Relaxed surfaces of LiNdSn2O6 (Pmc21)

Miller indices refer to the conventional cell with roughly a = 7.9 Å, b = 5.5 Å, c = 5.7 Å. A slab's termination, or an adsorbate's site, needn't be the most stable one. Unless it was free, the lattice is the bulk crystal's, which may come from another functional.

A (111) slab (6 Li, 6 Nd, 36 O and 12 Sn atoms), relaxed in r2SCAN with the first 20 atoms held:
60
Lattice="7.8695 0 0 3.8053 8.8864 0 0 0 25.4697" pbc="T T F"
O 3.833 0.029 11.313
O 5.411 7.258 11.287
O 6.319 4.523 11.617
Sn 1.807 0.473 11.826
Sn 5.782 0.491 11.789
O 9.39 5.231 12.01
O 2.394 2.336 12.257
O 7.757 0.372 12.446
Nd 7.543 6.698 12.421
Nd 3.491 6.645 12.529
O 5.363 1.895 13.152
O 9.39 7.917 13.336
Sn 5.782 3.83 13.437
Sn 1.807 3.811 13.474
O 3.833 4.489 13.514
O 6.319 8.66 13.659
Li 3.555 1.524 13.904
O 7.757 3.381 13.931
Li 7.236 1.408 14.138
O 6.221 5.829 14.183
O 7.777 1.678 7.671
O 5.431 0.337 7.754
O 9.782 6.523 8.203
Sn 5.673 2.165 8.375
O 5.453 7.027 8.435
O 3.522 2.092 8.463
Sn 1.555 2.23 8.571
Nd 11.261 8.205 8.638
O 6.103 4.018 8.704
Nd 7.437 8.25 8.949
O 1.541 0.637 9.77
O 9.099 3.666 9.812
Sn 5.606 5.603 9.874
Sn 9.583 5.623 9.916
O 7.616 6.21 10.034
O 6.304 1.624 10.209
O 3.692 5.145 10.367
Li 7.27 3.324 10.521
O 10.054 7.65 10.654
Li 3.212 3.335 10.841
O 9.414 5.488 14.784
O 3.851 7.222 14.769
O 2.472 2.644 15.051
Sn 5.784 7.583 15.295
Sn 9.71 7.597 15.354
O 6.346 0.637 15.582
O 5.547 3.622 15.612
O 7.76 7.508 15.976
Nd 3.583 5.028 16.083
Nd 7.572 4.96 16.214
O 1.638 0.186 16.842
Sn 5.74 2.021 16.764
Sn 1.787 2.168 16.864
O 5.52 6.266 16.873
O 10.391 6.908 17.089
O 7.549 2.635 17.308
O 1.874 4.04 17.387
Li 7.312 8.698 17.39
O 3.955 1.666 17.497
Li 4.185 7.623 17.564

A (210) slab (8 Li, 8 Nd, 48 O and 16 Sn atoms), relaxed in r2SCAN:
80
Lattice="5.6554 0 0 0 13.5382 0 0 0 29.4393" pbc="T T F"
O 3.345 0.964 8.139
O 4.721 10.653 8.485
O 2.015 10.39 8.65
Nd 3.326 12.338 8.943
Sn 3.499 9.133 9.066
Li 2.672 5.438 9.268
O 0.848 5.176 9.441
O 5.247 8.209 9.445
Sn 3.69 2.107 9.631
O 2.513 7.543 9.792
O 5.615 1.858 10.1
O 3.598 3.988 10.212
Sn 0.621 6.806 10.443
Nd 0.461 10.346 10.389
Li 0.278 3.789 10.528
O 4.87 12.557 10.76
O 2.612 1.217 11.007
O 3.66 9.993 11.003
O 1.973 12.185 10.992
Sn 0.783 0.339 11.095
O 4.745 6.241 11.753
O 0.837 8.517 11.924
O 1.968 5.942 11.98
Sn 3.503 4.609 12.197
Nd 3.226 8.036 12.274
Sn 3.527 11.602 12.342
O 5.339 3.734 12.619
Li 3.249 1.349 12.79
O 0.546 0.712 12.982
O 5.386 11.025 13.017
O 2.528 3.133 13.195
O 2.513 10.29 13.514
O 3.534 13.17 13.601
Nd 0.423 5.976 13.803
Sn 0.668 2.489 13.891
Sn 0.655 9.444 13.867
Li 0.005 12.734 14.003
O 4.774 8.086 14.118
O 3.66 5.525 14.193
O 1.903 7.761 14.37
O 4.73 1.887 15.07
O 0.832 4.123 15.246
O 1.947 1.562 15.322
Li 2.832 10.452 15.437
Sn 3.496 7.159 15.549
Sn 3.483 0.204 15.572
Nd 3.251 3.672 15.636
O 0.706 10.016 15.839
O 5.34 12.896 15.925
O 5.356 6.514 16.245
O 2.558 12.161 16.422
O 3.374 8.936 16.458
Li 0.421 8.299 16.649
O 2.512 5.914 16.82
Sn 0.699 11.584 17.097
Nd 0.398 1.612 17.166
Sn 0.675 5.039 17.242
O 3.665 1.13 17.515
O 4.796 3.706 17.46
O 1.918 3.406 17.686
Sn 3.611 9.309 18.344
O 5.44 8.431 18.432
O 4.801 11.001 18.447
O 0.832 13.193 18.436
O 2.042 10.629 18.679
Li 3.105 5.859 18.911
Sn 3.449 2.842 18.996
Nd 3.288 12.84 19.05
O 0.771 5.659 19.227
O 2.787 7.79 19.34
O 5.341 2.105 19.647
Sn 0.863 7.54 19.808
O 2.42 1.439 19.994
O 3.676 4.472 19.999
Li 5.499 4.21 20.171
Sn 0.671 0.515 20.373
Nd 0.499 10.848 20.497
O 4.842 12.796 20.789
O 1.893 12.533 20.954
O 0.517 8.684 21.3

A (111) slab (12 Li, 12 Nd, 72 O and 24 Sn atoms), relaxed in r2SCAN with the first 46 atoms held:
120
Lattice="9.7717 0 0 -3.2254 14.3131 0 0 0 26.1446" pbc="T T F"
O -0.104 4.64 11.079
O 3.169 11.797 11.079
O 2.761 5.019 11.332
Li 8.09 5.935 11.287
O 6.034 12.176 11.332
Li 1.591 13.091 11.287
O 1.124 2.189 11.961
O 4.978 6.631 11.987
O 4.398 9.345 11.961
O -1.52 13.788 11.987
O 8.031 2.501 12.292
O 1.532 9.658 12.292
Sn 2.952 1.132 12.501
Sn 4.588 4.666 12.464
Sn 6.225 8.289 12.501
Sn -1.91 11.823 12.464
O 0.9 6.571 12.685
O 4.173 13.727 12.685
O 7.675 6.98 12.932
O 1.177 14.137 12.932
Nd 9.5 0.483 13.096
O 3.658 2.92 13.121
Nd 3.002 7.64 13.096
O 6.931 10.076 13.121
Nd 1.365 4.19 13.204
Nd 4.638 11.346 13.204
O 6.039 4.464 13.827
O -0.46 11.62 13.827
O 3.342 5.454 14.011
O 6.615 12.61 14.011
Sn 7.624 3.278 14.112
Sn -0.511 6.9 14.149
Sn 1.126 10.434 14.112
Sn 2.762 14.057 14.149
O -0.737 4.776 14.189
O 2.536 11.933 14.189
O 2.022 0.781 14.334
O 5.295 7.937 14.334
O 6.394 1.668 14.606
Li 6.453 6.262 14.578
O -0.104 8.825 14.606
Li -0.045 13.419 14.578
Li 4.817 2.962 14.813
Li -1.682 10.119 14.813
O 9.26 2.047 14.858
O 2.761 9.204 14.858
O 2.944 1.089 8.023
O -1.645 9.624 8.312
Li -0.043 4.135 8.371
O 5.167 2.537 8.509
O -1.866 12.299 8.507
O 4.55 5.176 8.614
O 1.432 5.323 8.77
O 5.017 12.778 8.813
Sn 4.554 0.685 9.081
O 0.769 2.464 9.089
Nd 2.898 3.465 9.115
O 8.012 3.457 9.127
Sn 6.194 4.171 9.097
O 6.98 6.221 9.082
O 4.188 9.469 9.111
Sn 7.984 7.916 9.211
Sn -0.309 11.324 9.17
Nd 6.116 10.895 9.294
O 1.11 10.008 9.424
Nd 1.379 0.131 9.464
O 0.586 13.107 9.609
Nd 4.594 7.218 9.667
O 6.059 0.375 10.347
Sn 1.177 6.165 10.534
O -0.398 7.457 10.469
O 6.544 8.524 10.481
Sn 2.8 9.888 10.514
Sn 4.402 13.432 10.53
O 3.353 1.452 10.571
Sn -0.517 2.719 10.606
O 2.523 7.741 10.642
O 9.024 0.65 10.658
O -1.145 10.801 10.932
O 5.691 3.847 11.023
Li 0.084 9.249 11.159
Li 6.347 2.041 11.354
O 1.674 3.647 15.464
O 1.118 6.449 15.484
O 5.059 10.748 15.499
O 4.325 13.582 15.51
O 7.919 6.84 15.776
O 1.501 13.818 15.84
Sn 1.28 1.726 15.974
Sn 2.908 5.239 16.025
Sn 4.571 8.805 15.971
Sn 6.18 12.5 16.035
O 4.353 3.849 16.331
O 1.029 10.701 16.274
O 7.44 3.54 16.37
O -1.985 11.336 16.382
Nd 3.133 11.779 16.606
O -2.899 14.307 16.561
O 3.699 7.042 16.66
Nd 8.063 1.241 16.782
Nd -0.207 4.834 16.762
Nd 1.484 8.288 16.893
Sn 4.222 0.443 17.469
O 2.697 1.592 17.488
O 0.124 2.569 17.51
Sn 5.845 3.759 17.536
Sn 7.939 7.917 17.464
O 3.485 9.618 17.534
Sn -0.392 11.367 17.451
O 6.068 8.517 17.56
O 5.131 12.21 17.749
O 1.943 5.02 17.759
O 5.775 1.663 17.944
Li 4.987 6.784 18.098
O -0.316 6.878 18.064
O -0.629 9.504 18.097
Li 5.219 10.353 18.224
Li 1.832 3.213 18.275
O 0.58 12.912 18.29
O 6.091 5.344 18.549

A (010) slab (4 Li, 4 Nd, 24 O and 8 Sn atoms), relaxed in r2SCAN:
40
Lattice="5.6554 0 0 0 7.9688 0 0 0 26.0613" pbc="T T F"
O 1.86 2.271 7.978
O 1.86 5.698 7.978
O 3.874 0 8.31
Nd 0.602 3.984 8.693
Li 0.093 0 8.828
Sn 3.397 1.804 9.047
Sn 3.397 6.164 9.047
O 3.836 3.984 9.294
O 5.326 1.725 9.819
O 5.326 6.244 9.819
O 2.552 1.633 10.852
O 2.552 6.336 10.852
O 0.925 3.984 11.052
Sn 0.647 1.891 11.606
Sn 0.647 6.077 11.606
Nd 3.283 3.984 11.692
Li 2.829 0 11.953
O 0.686 0 12.291
O 4.78 2.53 12.814
O 4.78 5.438 12.814
O 1.953 2.53 13.247
O 1.953 5.438 13.247
O 3.514 0 13.77
Li 0.001 0 14.109
Nd 0.455 3.984 14.37
Sn 3.475 1.891 14.455
Sn 3.475 6.077 14.455
O 3.752 3.984 15.009
O 5.38 1.633 15.21
O 5.38 6.336 15.21
O 2.499 1.725 16.243
O 2.499 6.244 16.243
O 1.008 3.984 16.767
Sn 0.569 1.804 17.014
Sn 0.569 6.164 17.014
Li 2.921 0 17.233
Nd 3.43 3.984 17.368
O 1.046 0 17.752
O 4.687 2.271 18.083
O 4.687 5.698 18.083

A (211) slab (8 Li, 8 Nd, 48 O and 16 Sn atoms), relaxed in r2SCAN with the first 31 atoms held:
80
Lattice="7.8695 0 0 -0.259 11.1966 0 0 0 26.6679" pbc="T T F"
O 7.379 10.104 11.605
Li 3.296 2.272 11.736
Li 6.977 2.088 11.923
Sn 1.548 4.579 12.049
Sn 5.523 4.608 12.02
Nd 3.232 7.566 12.045
Nd 7.284 7.65 11.96
Sn 1.459 10.392 12.204
Sn 5.353 10.363 12.233
O 7.498 4.026 12.347
O 3.574 5.21 12.301
O 3.434 10.072 12.789
O 6.199 0.8 13.228
O 1.261 8.519 13.211
O 2.255 3.076 13.31
O 5.962 6.27 13.358
O 6.06 9.122 13.752
O 1.298 0.098 13.939
O 5.325 3.625 13.906
O 1.347 5.777 13.858
O 3.574 7.341 14.404
Li 7.101 10.706 14.535
Li 2.913 10.522 14.722
Sn 1.718 1.845 14.819
Sn 5.612 1.816 14.848
Nd 7.297 4.803 14.844
Nd 3.478 4.888 14.758
Sn 1.548 7.601 15.032
Sn 5.523 7.63 15.002
O 3.693 1.263 15.146
O 7.638 2.447 15.099
O 5.635 0.677 8.029
O 1.194 5.746 8.196
Li 7.422 4.861 8.286
O 5.013 9.018 8.308
O 5.811 4.035 8.375
O 1.382 0.118 8.49
O 3.431 1.929 8.841
Li 2.822 4.819 8.928
Nd 3.431 10.736 8.866
Nd 6.889 10.535 9.111
Sn 5.474 2.315 9.189
Sn 1.437 7.256 9.344
Sn 5.325 7.437 9.409
O 7.378 8.02 9.427
Sn 1.545 1.82 9.576
O 3.461 6.702 9.575
O 7.451 1.777 9.959
O 2.005 3.628 10.378
O 2.027 8.977 10.417
O 5.261 0.029 10.503
O 6.07 5.965 10.615
O 2.262 0.78 11.164
O 5.1 2.875 11.154
O 1.254 6.397 11.204
O 5.178 8.484 11.204
O 7.509 7.294 15.672
O 6.329 0.291 16.049
O 5.292 5.793 15.955
O 2.089 9.255 15.951
O 2.18 3.467 16.116
O 5.429 3.069 16.735
O 1.488 0.885 16.789
O 2.267 6.314 16.759
O 5.11 8.642 16.785
O 7.579 4.538 17.435
Sn 1.414 10.223 17.474
Nd 7.477 2.068 17.596
Sn 5.4 10.422 17.602
Li 4.05 7.349 17.724
Li 6.818 7.803 17.666
Nd 3.549 1.942 17.774
Sn 1.786 4.63 17.764
Sn 5.554 4.976 17.776
O 7.448 9.75 18.051
O 3.256 10.654 18.161
O 3.738 4.326 18.39
O 5.706 0.916 18.641
O 5.638 6.665 18.665
O 1.511 2.918 18.756

A (100) slab (8 Li, 8 Nd, 48 O and 16 Sn atoms), relaxed in r2SCAN:
80
Lattice="5.4722 0 0 0 11.3108 0 0 0 31.4576" pbc="T T F"
Li 4.807 2.442 7.145
O 0.983 3.015 7.618
O 4.761 0.688 7.662
Li 1.134 1.041 7.92
Sn 1.362 3.507 9.433
O 3.084 8.163 9.419
O 2.258 11.003 9.352
Sn 4.093 0.666 9.462
O 2.344 5.33 9.524
O 3.048 2.414 9.672
Sn 1.419 9.211 9.741
Sn 3.988 6.379 9.76
O 5.232 4.822 10.124
O 0.168 7.618 10.104
O 0.174 1.948 10.248
O 5.272 10.39 10.204
Nd 1.299 0.511 11.722
Nd 4.147 3.194 11.684
Nd 1.251 6.046 11.728
O 3.642 0.711 11.765
O 1.796 3.705 11.767
O 3.589 6.592 11.771
Nd 4.183 9.001 11.794
O 1.854 9.345 11.753
O 0.179 1.954 13.236
O 5.211 4.804 13.201
O 0.194 7.633 13.215
O 5.309 10.443 13.261
Sn 1.371 3.528 13.831
Sn 4.07 0.678 13.86
Sn 4.058 6.354 13.882
Sn 1.386 9.173 13.91
O 3.134 2.54 14.014
O 2.273 5.414 14.036
O 3.163 8.229 14.075
O 2.315 11.018 14.09
Li 1.181 0.101 15.734
O 4.794 0.814 15.725
Li 4.266 2.917 15.68
O 0.649 3.63 15.694
Li 1.181 5.757 15.723
O 4.794 6.469 15.733
Li 4.266 8.573 15.777
O 0.649 9.286 15.764
O 3.163 2.574 17.383
O 2.315 5.362 17.367
O 3.134 8.195 17.444
O 2.273 11.07 17.422
Sn 1.386 3.518 17.548
Sn 4.058 0.699 17.575
Sn 4.07 6.333 17.598
Sn 1.371 9.183 17.627
O 0.194 1.977 18.243
O 5.309 4.788 18.197
O 0.179 7.609 18.221
O 5.211 10.46 18.257
Nd 1.251 0.391 19.729
O 3.589 0.937 19.687
Nd 4.183 3.345 19.664
O 1.854 3.69 19.704
Nd 1.299 6.166 19.735
O 3.642 6.367 19.692
O 1.796 9.36 19.691
Nd 4.147 8.85 19.774
O 0.174 7.603 21.209
O 5.272 4.735 21.253
O 5.232 10.478 21.334
O 0.168 1.962 21.353
Sn 3.988 0.724 21.697
Sn 1.419 3.556 21.717
O 3.048 8.069 21.785
O 2.344 10.985 21.934
O 3.084 2.508 22.039
Sn 4.093 6.321 21.996
Sn 1.362 9.162 22.025
O 2.258 5.348 22.105
Li 1.134 6.697 23.537
O 4.761 6.344 23.796
O 0.983 8.67 23.839
Li 4.807 8.097 24.313
